Relaxed surfaces of Ti4ON (Cmmm)

Miller indices refer to the conventional cell with roughly a = 7.0 Å, b = 7.0 Å, c = 3.0 Å. A slab's termination, or an adsorbate's site, needn't be the most stable one. Unless it was free, the lattice is the bulk crystal's, which may come from another functional.

A (010) slab (3 N, 3 O and 12 Ti atoms), relaxed in RPBE:
18
Lattice="3.0434 0 0 0 7.0911 0 0 0 24.6074" pbc="T T F"
Ti 1.522 0 7.487
O 1.522 3.546 8.66
N 0 0 8.801
Ti 0 2.095 8.81
Ti 0 4.996 8.81
Ti 1.522 0 10.215
Ti 1.522 3.546 10.861
O 1.522 0 12.304
Ti 0 1.5 12.304
N 0 3.546 12.304
Ti 0 5.591 12.304
Ti 1.522 3.546 13.746
Ti 1.522 0 14.392
N 0 0 15.807
Ti 0 2.095 15.798
Ti 0 4.996 15.798
O 1.522 3.546 15.948
Ti 1.522 0 17.12

A (010) slab with CO added as an adsorbate (1 C, 6 N, 7 O and 24 Ti atoms), relaxed in RPBE with the first 24 atoms held:
38
Lattice="6.0867 0 0 0 7.0911 0 0 0 24.6074" pbc="T T F"
Ti 1.522 0 6.237
Ti 4.565 0 6.237
O 1.522 3.546 7.41
O 4.565 3.546 7.41
N 0 0 7.551
N 3.043 0 7.551
Ti 0 2.095 7.56
Ti 3.043 2.095 7.56
Ti 0 4.996 7.56
Ti 3.043 4.996 7.56
Ti 1.522 0 8.965
Ti 4.565 0 8.965
Ti 1.522 3.546 9.611
Ti 4.565 3.546 9.611
O 1.522 0 11.054
O 4.565 0 11.054
Ti 0 1.5 11.054
Ti 3.043 1.5 11.054
N 0 3.546 11.054
N 3.043 3.546 11.054
Ti 0 5.591 11.054
Ti 3.043 5.591 11.054
Ti 1.522 3.546 12.496
Ti 4.565 3.546 12.496
Ti 1.564 0.024 13.156
Ti 4.523 0.024 13.156
Ti 3.043 2.111 14.479
Ti 0 4.975 14.494
Ti 3.043 5.028 14.513
N 0 7.038 14.477
N 3.043 0.028 14.651
Ti 0 2.074 14.703
O 1.551 3.571 14.659
O 4.536 3.57 14.659
Ti 1.425 7.089 15.946
Ti 4.661 7.089 15.946
C 0 1.561 16.607
O 0 0.484 17.42

A (010) slab with CO added as an adsorbate (1 C, 6 N, 7 O and 24 Ti atoms), relaxed in RPBE with the first 24 atoms held:
38
Lattice="6.0867 0 0 0 7.0911 0 0 0 24.6074" pbc="T T F"
Ti 1.522 0 6.237
Ti 4.565 0 6.237
O 1.522 3.546 7.41
O 4.565 3.546 7.41
N 0 0 7.551
N 3.043 0 7.551
Ti 0 2.095 7.56
Ti 3.043 2.095 7.56
Ti 0 4.996 7.56
Ti 3.043 4.996 7.56
Ti 1.522 0 8.965
Ti 4.565 0 8.965
Ti 1.522 3.546 9.611
Ti 4.565 3.546 9.611
O 1.522 0 11.054
O 4.565 0 11.054
Ti 0 1.5 11.054
Ti 3.043 1.5 11.054
N 0 3.546 11.054
N 3.043 3.546 11.054
Ti 0 5.591 11.054
Ti 3.043 5.591 11.054
Ti 1.522 3.546 12.496
Ti 4.565 3.546 12.496
Ti 1.535 0.002 13.141
Ti 4.549 0.002 13.144
N 0.011 0.004 14.474
Ti 3.044 2.095 14.505
Ti 6.085 2.104 14.536
Ti 3.044 5 14.503
Ti 6.085 4.993 14.535
N 3.034 0.002 14.667
O 1.527 3.548 14.697
O 4.563 3.548 14.689
Ti 4.7 0.002 15.916
Ti 1.414 7.09 15.947
C 6.003 7.075 17.449
O 1.034 7.072 18.005

A (010) slab (6 N, 6 O and 24 Ti atoms), relaxed in RPBE with the first 24 atoms held:
36
Lattice="6.0867 0 0 0 7.0911 0 0 0 24.6074" pbc="T T F"
Ti 1.522 0 6.237
Ti 4.565 0 6.237
O 1.522 3.546 7.41
O 4.565 3.546 7.41
N 0 0 7.551
N 3.043 0 7.551
Ti 0 2.095 7.56
Ti 3.043 2.095 7.56
Ti 0 4.996 7.56
Ti 3.043 4.996 7.56
Ti 1.522 0 8.965
Ti 4.565 0 8.965
Ti 1.522 3.546 9.611
Ti 4.565 3.546 9.611
O 1.522 0 11.054
O 4.565 0 11.054
Ti 0 1.5 11.054
Ti 3.043 1.5 11.054
N 0 3.546 11.054
N 3.043 3.546 11.054
Ti 0 5.591 11.054
Ti 3.043 5.591 11.054
Ti 1.522 3.546 12.496
Ti 4.565 3.546 12.496
Ti 1.521 0.001 13.141
Ti 4.565 0.001 13.141
Ti 0 2.096 14.548
Ti 3.043 2.096 14.548
Ti 0 4.996 14.547
Ti 3.043 4.995 14.548
N 0 0 14.555
N 3.043 0 14.557
O 1.52 3.546 14.696
O 4.566 3.546 14.696
Ti 1.521 0.001 15.87
Ti 4.566 0.001 15.87
